Relaxed structures: P-4m2 Ga2AsP(100) [zincblende (110)] on R-3m Ba3As2O8(01-12)

2 cells of Ga2AsP(100) on 1 of Ba3As2O8(01-12), with [001] along [2-1-10]; the film is strained by +3.4% and −0.2% in the plane and −1.0% along its normal. The learned potential PET-MAD placed the film on the substrate, for up to three pairs of terminations. DFT then relaxed up to 6 Å on each side of the interface, with the rest of the substrate held and the rest of the film rigid, and the same atoms of each slab alone.

The interface (20 As, 12 Ba, 24 Ga, 32 O and 12 P atoms), relaxed in r2SCAN+rVV10:
100
Lattice="5.7519 0 0 0 7.8091 0 0 0 56" pbc="T T F"
O 5.748 6.041 7.564
Ba 2.874 5.348 8.082
O 5.743 1.013 8.345
As 5.748 7.21 8.781
O 1.447 3.78 9.646
O 4.304 3.78 9.646
Ba 2.877 1.481 9.803
O 1.406 6.942 9.758
O 4.342 6.939 9.763
As 0 3.589 10.515
O 0.002 2.083 11.289
Ba 2.877 5.319 11.629
O 5.75 4.791 11.733
O 2.876 0.257 12.178
Ba 0.001 7.519 12.311
O 2.877 2.972 12.669
As 2.876 1.452 13.39
O 1.488 5.877 14.095
O 4.264 5.877 14.095
Ba 0 3.573 14.229
O 1.488 1.268 14.362
O 4.264 1.268 14.362
As 2.876 5.693 15.067
O 2.876 4.159 15.788
Ba 0 7.438 16.082
O 2.876 6.899 16.271
O 0 2.364 16.695
Ba 2.876 1.825 16.884
O 0 5.104 17.178
As 0 3.571 17.899
O 1.388 0.186 18.604
O 4.364 0.186 18.604
Ba 2.876 5.691 18.737
O 1.388 3.387 18.871
O 4.364 3.387 18.871
As 0 0.002 19.575
O 0.015 6.268 20.249
Ba 2.878 1.725 20.631
O 5.745 1.167 20.817
O 2.886 4.46 21.173
Ba 0.019 3.947 21.314
O 2.924 7.213 21.689
As 2.906 5.67 22.375
O 1.504 2.224 23.139
O 1.467 5.502 23.235
O 4.349 5.451 23.217
Ba 0.021 7.748 23.308
O 4.226 2.17 23.378
As 2.781 2.091 24.247
Ba 0.06 4.017 24.868
O 2.522 0.599 25.052
O 2.617 3.453 25.272
P 4.461 5.989 26.817
Ga 3.23 0.19 26.899
P 4.711 1.978 26.989
Ga 3.322 3.876 27.109
Ga 0.078 5.982 28.747
As 1.635 0.067 28.76
As 1.578 4.004 28.792
Ga 0.191 1.997 28.935
Ga 3.123 0.058 30.723
Ga 3.118 4.008 30.732
P 4.523 5.939 30.746
P 4.482 2.033 30.787
As 1.63 0.083 32.679
Ga 0.153 2.039 32.678
As 1.63 3.988 32.679
Ga 0.153 5.944 32.678
Ga 3.12 0.062 34.616
P 4.506 2.019 34.614
Ga 3.12 3.966 34.616
P 4.506 5.924 34.614
As 1.63 0.083 36.552
Ga 0.153 2.039 36.551
As 1.63 3.988 36.552
Ga 0.153 5.944 36.551
Ga 3.12 0.062 38.489
P 4.506 2.019 38.487
Ga 3.12 3.966 38.489
P 4.506 5.924 38.487
As 1.63 0.083 40.425
Ga 0.153 2.039 40.424
As 1.63 3.988 40.425
Ga 0.153 5.944 40.424
Ga 3.12 0.062 42.361
P 4.506 2.019 42.36
Ga 3.12 3.966 42.361
P 4.506 5.924 42.36
As 1.663 0.065 44.322
Ga 0.17 2.017 44.272
As 1.663 3.969 44.322
Ga 0.17 5.921 44.272
P 4.501 2.015 46.206
P 4.501 5.919 46.206
Ga 3.118 0.062 46.336
Ga 3.118 3.967 46.336
Ga 0.569 2.015 47.684
Ga 0.569 5.919 47.684
As 1.773 0.063 48.411
As 1.773 3.968 48.411

The strained slab of P-4m2 Ga2AsP(100) [zincblende (110)] alone (12 As, 24 Ga and 12 P atoms), relaxed in r2SCAN+rVV10:
48
Lattice="5.7519 0 0 0 7.8091 0 0 0 35.84" pbc="T T F"
P 4.661 2.029 7.089
P 4.661 5.934 7.088
Ga 3.514 0.077 7.634
Ga 3.514 3.982 7.634
As 1.627 0.078 9.134
Ga 0.154 2.03 9.108
As 1.627 3.982 9.134
Ga 0.154 5.934 9.108
Ga 3.148 0.077 11.088
P 4.536 2.029 11.083
Ga 3.148 3.981 11.089
P 4.537 5.934 11.083
As 1.648 0.078 13.02
Ga 0.17 2.034 13.019
As 1.648 3.983 13.02
Ga 0.17 5.939 13.019
Ga 3.137 0.057 14.956
P 4.524 2.014 14.955
Ga 3.137 3.961 14.956
P 4.524 5.919 14.955
As 1.648 0.078 16.892
Ga 0.17 2.034 16.892
As 1.648 3.983 16.892
Ga 0.17 5.939 16.892
Ga 3.137 0.057 18.829
P 4.524 2.014 18.827
Ga 3.137 3.961 18.829
P 4.524 5.919 18.827
As 1.648 0.078 20.765
Ga 0.17 2.034 20.764
As 1.648 3.983 20.765
Ga 0.17 5.939 20.764
Ga 3.137 0.057 22.702
P 4.524 2.014 22.7
Ga 3.137 3.961 22.702
P 4.524 5.919 22.7
Ga 0.187 2.012 24.612
Ga 0.187 5.916 24.612
As 1.68 0.06 24.662
As 1.68 3.964 24.662
P 4.518 2.01 26.546
P 4.518 5.914 26.546
Ga 3.135 0.057 26.676
Ga 3.135 3.962 26.676
Ga 0.586 2.01 28.024
Ga 0.586 5.914 28.024
As 1.791 0.058 28.751
As 1.791 3.963 28.751

The interface (20 As, 12 Ba, 24 Ga, 32 O and 12 P atoms), relaxed in r2SCAN+rVV10:
100
Lattice="5.7519 0 0 0 7.8091 0 0 0 56" pbc="T T F"
O 5.748 6.041 7.598
Ba 2.874 5.348 8.116
O 5.743 1.013 8.379
As 5.748 7.21 8.816
O 1.447 3.78 9.68
O 4.304 3.78 9.681
Ba 2.877 1.481 9.838
O 1.406 6.942 9.793
O 4.342 6.939 9.797
As 0 3.589 10.549
O 0.002 2.083 11.323
Ba 2.877 5.319 11.663
O 5.75 4.791 11.767
O 2.876 0.257 12.213
Ba 0.001 7.519 12.345
O 2.877 2.972 12.703
As 2.876 1.452 13.425
O 1.488 5.877 14.129
O 4.264 5.877 14.129
Ba 0 3.573 14.263
O 1.488 1.268 14.397
O 4.264 1.268 14.397
As 2.876 5.693 15.101
O 2.876 4.159 15.822
Ba 0 7.438 16.116
O 2.876 6.899 16.306
O 0 2.364 16.729
Ba 2.876 1.825 16.919
O 0 5.104 17.213
As 0 3.571 17.933
O 1.388 0.186 18.638
O 4.364 0.186 18.638
Ba 2.876 5.691 18.771
O 1.388 3.387 18.905
O 4.364 3.387 18.905
As 0 0.002 19.61
O 0.014 6.26 20.267
Ba 2.877 1.714 20.685
O 5.746 1.158 20.861
O 2.879 4.437 21.198
Ba 0.021 3.947 21.321
O 2.924 7.194 21.689
As 2.905 5.659 22.387
O 1.501 2.196 23.227
O 4.348 5.442 23.227
O 1.472 5.498 23.255
Ba 0.015 7.739 23.397
O 4.198 2.133 23.46
As 2.766 2.065 24.355
Ba 0.059 3.991 24.832
O 2.49 0.589 25.185
O 2.604 3.428 25.381
As 4.569 6.015 26.819
Ga 3.214 0.191 27.049
As 4.854 1.921 26.99
Ga 3.387 3.855 27.207
Ga 0.294 5.959 28.784
P 1.735 0.06 28.89
P 1.718 3.988 28.878
Ga 0.404 2.001 28.98
Ga 3.158 0.045 30.819
As 4.603 2.029 30.849
Ga 3.138 4 30.821
As 4.65 5.922 30.806
P 1.751 0.072 32.758
Ga 0.365 2.03 32.759
P 1.751 3.977 32.758
Ga 0.365 5.934 32.759
Ga 3.149 0.052 34.695
As 4.627 2.008 34.696
Ga 3.149 3.957 34.695
As 4.627 5.912 34.696
P 1.751 0.072 36.63
Ga 0.365 2.03 36.632
P 1.751 3.977 36.63
Ga 0.365 5.934 36.632
Ga 3.149 0.052 38.567
As 4.627 2.008 38.568
Ga 3.149 3.957 38.567
As 4.627 5.912 38.568
P 1.751 0.072 40.503
Ga 0.365 2.03 40.505
P 1.751 3.977 40.503
Ga 0.365 5.934 40.505
Ga 3.149 0.052 42.44
As 4.627 2.008 42.441
Ga 3.149 3.957 42.44
As 4.627 5.912 42.441
P 1.768 0.062 44.374
Ga 0.373 2.015 44.368
P 1.768 3.967 44.374
Ga 0.373 5.92 44.368
As 4.61 2.016 46.319
As 4.61 5.92 46.319
Ga 3.141 0.064 46.353
Ga 3.141 3.969 46.353
Ga 0.736 2.015 47.829
Ga 0.736 5.92 47.829
P 1.887 0.063 48.369
P 1.887 3.968 48.369

The strained slab of P-4m2 Ga2AsP(100) [zincblende (110)] alone (12 As, 24 Ga and 12 P atoms), relaxed in r2SCAN+rVV10:
48
Lattice="5.7519 0 0 0 7.8091 0 0 0 35.84" pbc="T T F"
As 4.78 2.025 7.089
As 4.78 5.929 7.089
Ga 3.576 0.073 7.816
Ga 3.576 3.978 7.816
Ga 0.373 2.026 9.165
Ga 0.373 5.931 9.165
P 1.756 0.074 9.294
P 1.756 3.978 9.294
Ga 3.178 0.071 11.229
As 4.669 2.023 11.18
Ga 3.178 3.976 11.229
As 4.669 5.928 11.18
P 1.762 0.069 13.139
Ga 0.376 2.027 13.141
P 1.762 3.974 13.139
Ga 0.376 5.931 13.141
Ga 3.16 0.049 15.076
As 4.638 2.005 15.077
Ga 3.16 3.953 15.076
As 4.638 5.909 15.077
P 1.762 0.069 17.012
Ga 0.376 2.027 17.014
P 1.762 3.974 17.012
Ga 0.376 5.931 17.014
Ga 3.16 0.049 18.949
Ga 3.16 3.953 18.949
As 4.638 2.005 18.95
As 4.638 5.909 18.95
P 1.762 0.069 20.885
Ga 0.376 2.027 20.887
P 1.762 3.974 20.885
Ga 0.376 5.931 20.887
Ga 3.16 0.049 22.822
As 4.638 2.005 22.823
Ga 3.16 3.953 22.822
As 4.638 5.909 22.823
Ga 0.384 2.012 24.75
Ga 0.384 5.917 24.75
P 1.779 0.059 24.756
P 1.779 3.964 24.756
Ga 3.152 0.061 26.735
As 4.621 2.013 26.701
Ga 3.152 3.966 26.735
As 4.621 5.917 26.701
Ga 0.747 2.012 28.211
Ga 0.747 5.917 28.211
P 1.898 0.06 28.751
P 1.898 3.965 28.751
